Relaxed point defects in CoMn3V4 (Im-3m)

Each is one defect in a periodic cell, named by the atoms that it adds and removes. Nearby atoms may have rearranged, and its site needn't be the most stable one. Unless it was free, the lattice is the bulk crystal's, which may come from another functional.

One V vacancy (Co8Mn24V31, net moment 7.8 μB), relaxed in r2SCAN:
63
Lattice="5.8354 5.8354 -5.8354 5.8354 5.8354 5.8354 5.8354 -5.8354 5.8354" pbc="T T T"
Mn 5.827 5.827 -2.873
V 4.369 4.369 -1.456
V 7.29 4.367 -1.466
V 7.297 7.297 -1.489
V 1.396 1.396 -1.364
Co 5.829 0.002 0.002
Mn 2.905 2.905 -0.001
Mn 5.829 2.909 -0.003
Mn 8.756 2.903 -0.006
Co 5.837 5.837 -0.006
Mn 8.745 5.832 -0.006
Mn 8.75 8.75 -0.003
V 1.396 -1.365 1.396
Co 1.443 1.443 1.443
V 10.306 1.396 1.396
V 7.29 4.368 1.446
V 10.202 10.202 1.443
V 4.346 1.462 1.462
V 7.295 1.452 1.453
V 4.378 4.378 1.457
V 10.203 4.369 1.455
V 7.287 7.287 1.46
V 10.204 7.281 1.455
Mn 2.905 -0.001 2.905
Mn 5.829 -0.004 2.91
Mn 8.756 -0.006 2.903
Co 2.937 2.937 2.938
Mn 5.832 2.914 2.915
Co 8.761 2.896 2.896
Mn 11.669 2.905 2.905
Mn 5.829 5.829 2.875
Mn 8.738 5.829 2.921
Mn 11.667 5.829 2.91
Co 8.731 8.731 2.926
Mn 11.665 8.756 2.903
V 4.369 -1.457 4.37
V 7.29 -1.466 4.368
V 7.29 1.446 4.369
V 4.378 1.457 4.379
V 10.203 1.454 4.37
V 4.413 4.413 4.413
V 7.278 4.367 4.367
V 10.214 4.369 4.37
V 13.127 4.378 4.379
V 10.205 7.29 4.368
V 13.117 7.29 4.369
Mn 5.827 -2.873 5.827
Co 5.837 -0.007 5.838
Mn 8.745 -0.006 5.832
Mn 5.829 2.874 5.829
Mn 8.738 2.92 5.83
Mn 11.667 2.909 5.83
Mn 8.798 5.827 5.827
Mn 14.545 5.829 5.829
V 7.297 -1.489 7.297
V 7.287 1.46 7.288
V 10.204 1.454 7.282
V 10.205 4.367 7.29
V 13.117 4.368 7.29
Co 8.731 2.925 8.731
Mn 8.75 -0.004 8.75
Mn 11.665 2.903 8.756
V 10.202 1.442 10.203

One Mn vacancy (Co8Mn23V32, net moment 14.9 μB), relaxed in r2SCAN:
63
Lattice="5.8354 5.8354 -5.8354 5.8354 5.8354 5.8354 5.8354 -5.8354 5.8354" pbc="T T T"
Co 2.918 2.918 -2.918
Mn 5.835 2.918 -2.918
Mn 5.835 5.81 -2.918
Mn 8.748 5.839 -2.918
V 1.459 1.459 -1.453
V 10.212 1.459 -1.453
V 7.295 4.382 -1.459
V 10.212 4.377 -1.453
V 10.212 7.29 -1.454
Mn 2.918 0 0
Mn 8.753 0 0
Co 11.671 0.008 0.008
Mn 5.835 2.918 -0.002
Mn 8.758 2.918 0.004
Mn 8.753 5.835 0
Co 11.671 5.827 0.008
Mn 11.671 8.753 0.002
V 1.459 -1.453 1.459
V 10.212 -1.453 1.459
V 4.377 1.454 1.454
V 7.294 1.454 1.454
V 10.249 1.502 1.502
V 13.092 1.502 1.502
V 10.249 4.334 1.502
V 13.092 4.334 1.502
V 7.294 4.381 1.454
V 7.295 7.294 1.453
V 10.212 7.288 1.459
Co 2.918 -2.918 2.918
Mn 5.835 -2.918 2.918
Mn 5.835 -0.002 2.918
Mn 8.758 0.004 2.918
Co 2.938 2.918 2.918
Mn 5.835 2.918 2.918
Co 8.733 2.918 2.918
Mn 8.758 5.832 2.918
Mn 14.584 5.832 2.918
Mn 11.671 5.861 2.918
V 10.249 1.502 4.334
V 13.092 1.502 4.334
V 10.249 4.334 4.334
V 13.092 4.334 4.334
V 7.295 -1.459 4.382
V 10.212 -1.453 4.377
V 7.294 1.454 4.381
V 7.294 4.381 4.381
V 16.048 4.381 4.381
V 10.212 7.288 4.377
V 13.13 7.288 4.377
Mn 5.835 -2.918 5.81
Mn 8.748 -2.918 5.839
Mn 8.753 0 5.835
Co 11.671 0.008 5.827
Mn 8.758 2.918 5.832
Mn 14.584 2.918 5.832
Co 11.671 5.827 5.827
Mn 11.671 2.918 5.861
V 10.212 -1.454 7.29
V 7.295 1.453 7.294
V 10.212 1.459 7.288
V 10.212 4.377 7.288
V 13.13 4.377 7.288
Mn 11.671 0.002 8.753

One Co vacancy (Co7Mn24V32, net moment 12.7 μB), relaxed in r2SCAN:
63
Lattice="5.8354 5.8354 -5.8354 5.8354 5.8354 5.8354 5.8354 -5.8354 5.8354" pbc="T T T"
V 4.406 4.406 -4.406
Co 2.918 2.918 -2.918
Mn 5.835 2.923 -2.923
Mn 5.835 5.835 -2.874
V 4.377 1.46 -1.46
V 7.294 1.46 -1.46
V 4.376 4.376 -1.458
V 7.295 4.376 -1.458
V 7.295 7.295 -1.458
V 1.429 1.429 -1.429
Mn 2.962 0 0
Co 5.835 0 0
Mn 8.709 0 0
Mn 2.913 2.913 0
Mn 5.835 2.918 0
Mn 8.758 2.913 0
Co 5.835 5.835 0
Mn 8.753 5.835 0
Mn 8.758 8.758 0
V 1.429 -1.429 1.429
V 1.429 1.429 1.429
V 10.242 1.429 1.429
V 4.377 -1.46 1.46
V 7.294 -1.46 1.46
V 4.377 1.46 1.46
V 7.294 1.46 1.46
V 4.376 4.376 1.458
V 7.295 4.376 1.458
V 10.211 4.377 1.46
V 7.295 7.295 1.458
V 10.211 7.294 1.46
Co 2.918 -2.918 2.918
Mn 5.835 -2.923 2.923
Mn 2.913 0 2.913
Mn 5.835 0 2.918
Mn 8.758 0 2.913
Co 2.918 2.918 2.918
Mn 5.835 2.923 2.923
Co 8.753 2.918 2.918
Mn 11.671 2.913 2.913
Mn 5.835 5.835 2.874
Mn 8.748 5.835 2.923
Mn 11.671 5.835 2.918
V 4.406 -4.406 4.406
V 4.376 -1.458 4.376
V 7.295 -1.458 4.376
V 4.376 1.458 4.376
V 7.295 1.458 4.376
V 10.211 1.46 4.377
V 4.406 4.406 4.406
V 7.265 4.406 4.406
V 10.213 4.376 4.376
V 13.129 4.376 4.376
Mn 5.835 -2.874 5.835
Co 5.835 0 5.835
Mn 8.753 0 5.835
Mn 5.835 2.874 5.835
Mn 8.748 2.923 5.835
Mn 11.671 2.918 5.835
V 7.295 -1.458 7.295
V 7.295 1.458 7.295
V 10.211 1.46 7.294
Mn 8.758 0 8.758
